Relaxed crystal structures

Ag3SbS4 (I-42m), relaxed in r2SCAN:
{"group": "I-42m", "cell": {"a": 5.813, "c": 11.483}, "sites": [["Ag", "2a", 0, 0, 0], ["Ag", "4d", 0, 0.5, 0.25], ["Sb", "2b", 0, 0, 0.5], ["S", "8i", 0.2644, 0.2644, 0.1204]]}

BiCu3S4 (I-42m), relaxed in r2SCAN:
{"group": "I-42m", "cell": {"a": 5.478, "c": 10.776}, "sites": [["Cu", "2a", 0, 0, 0], ["Cu", "4d", 0, 0.5, 0.25], ["Bi", "2b", 0, 0, 0.5], ["S", "8i", 0.2212, 0.2212, 0.1387]]}

Ag3AsS4 (I-42m), relaxed in r2SCAN:
{"group": "I-42m", "cell": {"a": 5.726, "c": 11.098}, "sites": [["Ag", "2a", 0, 0, 0], ["Ag", "4d", 0, 0.5, 0.25], ["As", "2b", 0, 0, 0.5], ["S", "8i", 0.278, 0.278, 0.1149]]}

Au3AsS4 (I-42m), relaxed in r2SCAN:
{"group": "I-42m", "cell": {"a": 5.612, "c": 11.251}, "sites": [["Au", "2a", 0, 0, 0], ["Au", "4d", 0, 0.5, 0.25], ["As", "2b", 0, 0, 0.5], ["S", "8i", 0.2686, 0.2686, 0.1172]]}
